Relaxed crystal structures

CaBi2 (Cmcm), relaxed in PBE:
{"group": "Cmcm", "cell": {"a": 4.815, "b": 17.066, "c": 4.594}, "sites": [["Ca", "4c", 0, 0.0995, 0.25], ["Bi", "4c", 0, 0.4344, 0.25], ["Bi", "4c", 0, 0.7432, 0.25]]}

YSn2 (Cmcm), relaxed in PBE:
{"group": "Cmcm", "cell": {"a": 4.438, "b": 16.511, "c": 4.35}, "sites": [["Y", "4c", 0, 0.0991, 0.25], ["Sn", "4c", 0, 0.4371, 0.25], ["Sn", "4c", 0, 0.7495, 0.25]]}

YMgNi (Cmcm), relaxed in PBE:
{"group": "Cmcm", "cell": {"a": 3.672, "b": 17.639, "c": 3.977}, "sites": [["Y", "4c", 0, 0.0874, 0.25], ["Ni", "4c", 0, 0.4573, 0.25], ["Mg", "4c", 0, 0.2971, 0.25]]}

BaSb2 (Cmcm), relaxed in PBE:
{"group": "Cmcm", "cell": {"a": 4.905, "b": 19.429, "c": 4.464}, "sites": [["Ba", "4c", 0, 0.1092, 0.25], ["Sb", "4c", 0, 0.4514, 0.25], ["Sb", "4c", 0, 0.7441, 0.25]]}

Ba2Pt (Cmcm), relaxed in PBE:
{"group": "Cmcm", "cell": {"a": 4.422, "b": 23.315, "c": 4.791}, "sites": [["Ba", "4c", 0, 0.0631, 0.25], ["Pt", "4c", 0, 0.454, 0.25], ["Ba", "4c", 0, 0.32, 0.25]]}

Ba2Ir (Cmcm), relaxed in PBE:
{"group": "Cmcm", "cell": {"a": 5.124, "b": 20.451, "c": 4.706}, "sites": [["Ba", "4c", 0, 0.0732, 0.25], ["Ir", "4c", 0, 0.4819, 0.25], ["Ba", "4c", 0, 0.3204, 0.25]]}

KBaPt (Cmcm), relaxed in PBE:
{"group": "Cmcm", "cell": {"a": 4.334, "b": 24.705, "c": 4.713}, "sites": [["Ba", "4c", 0, 0.0627, 0.25], ["Pt", "4c", 0, 0.4631, 0.25], ["K", "4c", 0, 0.3183, 0.25]]}

BaLaPt (Cmcm), relaxed in PBE:
{"group": "Cmcm", "cell": {"a": 4.08, "b": 24.455, "c": 4.473}, "sites": [["La", "4c", 0, 0.0592, 0.25], ["Pt", "4c", 0, 0.4556, 0.25], ["Ba", "4c", 0, 0.3213, 0.25]]}

Ba2Rh (Cmcm), relaxed in PBE:
{"group": "Cmcm", "cell": {"a": 4.979, "b": 20.688, "c": 4.76}, "sites": [["Ba", "4c", 0, 0.0708, 0.25], ["Rh", "4c", 0, 0.4785, 0.25], ["Ba", "4c", 0, 0.3212, 0.25]]}

BaLaGa (Cmcm), relaxed in PBE:
{"group": "Cmcm", "cell": {"a": 4.549, "b": 24.1, "c": 4.299}, "sites": [["La", "4c", 0, 0.0649, 0.25], ["Ga", "4c", 0, 0.4662, 0.25], ["Ba", "4c", 0, 0.3196, 0.25]]}

BaLaAu (Cmcm), relaxed in PBE:
{"group": "Cmcm", "cell": {"a": 4.14, "b": 24.451, "c": 4.698}, "sites": [["La", "4c", 0, 0.0625, 0.25], ["Au", "4c", 0, 0.4586, 0.25], ["Ba", "4c", 0, 0.318, 0.25]]}

SrLaGa (Cmcm), relaxed in PBE:
{"group": "Cmcm", "cell": {"a": 4.558, "b": 22.736, "c": 4.266}, "sites": [["La", "4c", 0, 0.0691, 0.25], ["Ga", "4c", 0, 0.4647, 0.25], ["Sr", "4c", 0, 0.3137, 0.25]]}

BaLaAl (Cmcm), relaxed in PBE:
{"group": "Cmcm", "cell": {"a": 4.6, "b": 24.181, "c": 4.36}, "sites": [["La", "4c", 0, 0.067, 0.25], ["Al", "4c", 0, 0.4677, 0.25], ["Ba", "4c", 0, 0.3189, 0.25]]}

LaAl (Cmcm), relaxed in PBE:
{"group": "Cmcm", "cell": {"a": 4.613, "b": 11.776, "c": 4.341}, "sites": [["La", "4c", 0, 0.1434, 0.25], ["Al", "4c", 0, 0.435, 0.25]]}

Ba2Si (Cmcm), relaxed in PBE:
{"group": "Cmcm", "cell": {"a": 5.016, "b": 23.262, "c": 4.262}, "sites": [["Ba", "4c", 0, 0.0714, 0.25], ["Si", "4c", 0, 0.4694, 0.25], ["Ba", "4c", 0, 0.3134, 0.25]]}

Ba2Si (Pnma), relaxed in PBE:
{"group": "Pnma", "cell": {"a": 8.473, "b": 5.391, "c": 10.126}, "sites": [["Ba", "4c", 0.6447, 0.25, 0.0826], ["Ba", "4c", 0.5211, 0.25, 0.6701], ["Si", "4c", 0.2491, 0.25, 0.102]]}

SrLaPt (Cmcm), relaxed in PBE:
{"group": "Cmcm", "cell": {"a": 4.059, "b": 23.197, "c": 4.425}, "sites": [["La", "4c", 0, 0.0639, 0.25], ["Pt", "4c", 0, 0.4537, 0.25], ["Sr", "4c", 0, 0.3163, 0.25]]}
